Relaxed structures: monolayer SnS2 on Cu(111)

The learned potential PET-MAD placed the sheet on the contact. DFT then relaxed the sheet and the contact's outer planes.

The sheet on a slab of the contact (Cu95S18Sn9), relaxed in r2SCAN+rVV10:
122
Lattice="10.9656 0 0 -5.4828 9.4965 0 0 0 27.3975" pbc="T T F"
Cu 1.443 0.167 7.013
Cu 5.771 0.666 7.013
Cu 10.1 1.166 7.013
Cu 3.463 1.666 7.013
Cu 7.791 2.166 7.013
Cu 1.154 2.666 7.013
Cu 5.483 3.166 7.013
Cu -1.154 3.665 7.013
Cu 3.174 4.165 7.013
Cu 7.503 4.665 7.013
Cu 0.866 5.165 7.013
Cu 5.194 5.665 7.013
Cu -1.443 6.164 7.013
Cu 2.886 6.664 7.013
Cu -3.751 7.164 7.013
Cu 0.577 7.664 7.013
Cu 4.906 8.164 7.013
Cu -1.731 8.664 7.013
Cu 2.597 9.163 7.013
Cu 0 0 9.055
Cu 4.329 0.5 9.055
Cu 8.657 1 9.055
Cu 2.02 1.499 9.055
Cu 6.349 1.999 9.055
Cu -0.289 2.499 9.055
Cu 4.04 2.999 9.055
Cu 8.369 3.499 9.055
Cu 1.731 3.999 9.055
Cu 6.06 4.498 9.055
Cu -0.577 4.998 9.055
Cu 3.751 5.498 9.055
Cu -2.886 5.998 9.055
Cu 1.443 6.498 9.055
Cu 5.771 6.997 9.055
Cu -0.866 7.497 9.055
Cu 3.463 7.997 9.055
Cu -3.174 8.497 9.055
Cu 1.154 8.997 9.055
Cu 2.886 0.333 11.107
Cu 7.214 0.833 11.107
Cu 0.577 1.333 11.107
Cu 4.906 1.833 11.107
Cu 9.234 2.333 11.107
Cu 2.597 2.832 11.107
Cu 6.926 3.332 11.107
Cu 0.289 3.832 11.107
Cu 4.617 4.332 11.107
Cu -2.02 4.832 11.107
Cu 2.309 5.331 11.107
Cu 6.637 5.831 11.107
Cu 0 6.331 11.107
Cu 4.329 6.831 11.107
Cu -2.309 7.331 11.107
Cu 2.02 7.83 11.107
Cu -4.617 8.33 11.107
Cu -0.289 8.83 11.107
Cu 4.04 9.33 11.107
Cu 1.443 0.167 13.165
Cu 5.771 0.666 13.165
Cu 10.1 1.166 13.165
Cu 3.463 1.666 13.165
Cu 7.791 2.166 13.165
Cu 1.154 2.666 13.165
Cu 5.483 3.166 13.165
Cu -1.154 3.665 13.165
Cu 3.174 4.165 13.165
Cu 7.503 4.665 13.165
Cu 0.866 5.165 13.165
Cu 5.194 5.665 13.165
Cu -1.443 6.164 13.165
Cu 2.886 6.664 13.165
Cu -3.751 7.164 13.165
Cu 0.577 7.664 13.165
Cu 4.906 8.164 13.165
Cu -1.731 8.664 13.165
Cu 2.597 9.163 13.165
Cu 4.332 0.497 15.191
Cu 2.008 1.508 15.207
Cu 6.336 2.023 15.17
Cu -0.287 2.503 15.191
Cu 8.354 3.476 15.169
Cu 1.722 4.016 15.181
Cu 6.087 4.497 15.169
Cu 1.443 6.498 15.191
Cu 5.768 6.997 15.191
Cu -0.846 7.497 15.18
Cu 3.453 7.98 15.18
Cu -3.161 8.504 15.206
Cu 5.482 9.482 15.206
Cu 8.669 0.995 15.262
Cu 4.03 2.991 15.262
Cu -0.584 4.991 15.279
Cu 3.761 5.496 15.281
Cu -2.888 6.01 15.263
Cu 1.151 9.006 15.28
S 6.97 1.042 17.083
S -0.46 1.199 17.105
S 3.293 1.301 17.105
S 4.926 4.441 17.084
S -2.073 4.51 17.084
S -3.977 7.494 17.104
S 1.412 4.442 17.325
S 3.243 7.492 17.323
S -0.313 7.553 17.322
Sn 1.447 0.165 18.813
Sn 6.93 3.331 18.82
Sn 8.764 0.146 18.896
Sn 5.108 0.197 18.883
Sn -0.411 3.32 18.884
Sn 3.254 3.334 18.897
Sn -2.194 6.512 18.896
Sn 5.127 6.475 18.884
Sn 1.447 6.496 18.966
S 8.75 2.243 20.341
S 1.43 2.269 20.312
S 5.078 2.298 20.341
S 6.962 5.451 20.341
S -2.205 8.624 20.312
S 5.115 8.595 20.312
S -0.392 5.426 20.359
S 3.293 5.438 20.359
S 1.44 8.624 20.358

The sheet on a slab of the contact (Cu114S18Sn9), relaxed in r2SCAN+rVV10:
141
Lattice="10.9656 0 0 -5.4828 9.4965 0 0 0 29.4712" pbc="T T F"
Cu 2.886 0.333 7.012
Cu 7.214 0.833 7.012
Cu 0.577 1.333 7.012
Cu 4.906 1.833 7.012
Cu 9.234 2.333 7.012
Cu 2.597 2.832 7.012
Cu 6.926 3.332 7.012
Cu 0.289 3.832 7.012
Cu 4.617 4.332 7.012
Cu -2.02 4.832 7.012
Cu 2.309 5.331 7.012
Cu 6.637 5.831 7.012
Cu 0 6.331 7.012
Cu 4.329 6.831 7.012
Cu -2.309 7.331 7.012
Cu 2.02 7.83 7.012
Cu -4.617 8.33 7.012
Cu -0.289 8.83 7.012
Cu 4.04 9.33 7.012
Cu 1.443 0.167 9.056
Cu 5.771 0.666 9.056
Cu 10.1 1.166 9.056
Cu 3.463 1.666 9.056
Cu 7.791 2.166 9.056
Cu 1.154 2.666 9.056
Cu 5.483 3.166 9.056
Cu -1.154 3.665 9.056
Cu 3.174 4.165 9.056
Cu 7.503 4.665 9.056
Cu 0.866 5.165 9.056
Cu 5.194 5.665 9.056
Cu -1.443 6.164 9.056
Cu 2.886 6.664 9.056
Cu -3.751 7.164 9.056
Cu 0.577 7.664 9.056
Cu 4.906 8.164 9.056
Cu -1.731 8.664 9.056
Cu 2.597 9.163 9.056
Cu 0 0 11.113
Cu 4.329 0.5 11.113
Cu 8.657 1 11.113
Cu 2.02 1.499 11.113
Cu 6.349 1.999 11.113
Cu -0.289 2.499 11.113
Cu 4.04 2.999 11.113
Cu 8.369 3.499 11.113
Cu 1.731 3.999 11.113
Cu 6.06 4.498 11.113
Cu -0.577 4.998 11.113
Cu 3.751 5.498 11.113
Cu -2.886 5.998 11.113
Cu 1.443 6.498 11.113
Cu 5.771 6.997 11.113
Cu -0.866 7.497 11.113
Cu 3.463 7.997 11.113
Cu -3.174 8.497 11.113
Cu 1.154 8.997 11.113
Cu 2.886 0.333 13.172
Cu 7.214 0.833 13.172
Cu 0.577 1.333 13.172
Cu 4.906 1.833 13.172
Cu 9.234 2.333 13.172
Cu 2.597 2.832 13.172
Cu 6.926 3.332 13.172
Cu 0.289 3.832 13.172
Cu 4.617 4.332 13.172
Cu -2.02 4.832 13.172
Cu 2.309 5.331 13.172
Cu 6.637 5.831 13.172
Cu 0 6.331 13.172
Cu 4.329 6.831 13.172
Cu -2.309 7.331 13.172
Cu 2.02 7.83 13.172
Cu -4.617 8.33 13.172
Cu -0.289 8.83 13.172
Cu 4.04 9.33 13.172
Cu 1.443 0.167 15.234
Cu 5.771 0.666 15.234
Cu 10.1 1.166 15.234
Cu 3.463 1.666 15.234
Cu 7.791 2.166 15.234
Cu 1.154 2.666 15.234
Cu 5.483 3.166 15.234
Cu -1.154 3.665 15.234
Cu 3.174 4.165 15.234
Cu 7.503 4.665 15.234
Cu 0.866 5.165 15.234
Cu 5.194 5.665 15.234
Cu -1.443 6.164 15.234
Cu 2.886 6.664 15.234
Cu -3.751 7.164 15.234
Cu 0.577 7.664 15.234
Cu 4.906 8.164 15.234
Cu -1.731 8.664 15.234
Cu 2.597 9.163 15.234
Cu 4.317 0.519 17.24
Cu 6.338 1.98 17.24
Cu -0.3 2.516 17.25
Cu 4.063 2.999 17.24
Cu -2.866 6 17.25
Cu 1.435 6.479 17.25
Cu 10.955 0.009 17.277
Cu 8.659 0.999 17.262
Cu 2.013 1.493 17.329
Cu 8.36 3.492 17.346
Cu 1.742 3.995 17.346
Cu 6.058 4.508 17.329
Cu -0.577 4.998 17.255
Cu 3.751 5.5 17.262
Cu 5.785 7.002 17.277
Cu -0.867 7.508 17.346
Cu 3.461 7.984 17.277
Cu -3.175 8.496 17.262
Cu 1.164 8.994 17.329
S 2.917 2.942 19.171
S 6.862 3.001 19.17
S 4.964 6.001 19.188
S -0.542 9.052 19.171
S 3.005 9.195 19.188
S -4.215 9.295 19.188
S -0.605 2.938 19.399
S 1.223 6.003 19.399
S -2.346 6.054 19.399
Sn 4.907 1.833 20.886
Sn 4.907 8.164 20.889
Sn 1.232 1.834 20.968
Sn 8.535 1.823 20.954
Sn -0.576 4.998 21.034
Sn 3.101 4.979 20.954
Sn 6.745 5.015 20.968
Sn 1.261 8.146 20.968
Sn -2.398 8.192 20.954
S 3.06 0.798 22.407
S 6.725 0.751 22.407
S 10.373 0.771 22.386
S 1.271 3.938 22.427
S 4.934 3.949 22.407
S 8.548 3.929 22.427
S -0.582 7.128 22.427
S 3.093 7.097 22.386
S 6.737 7.126 22.386
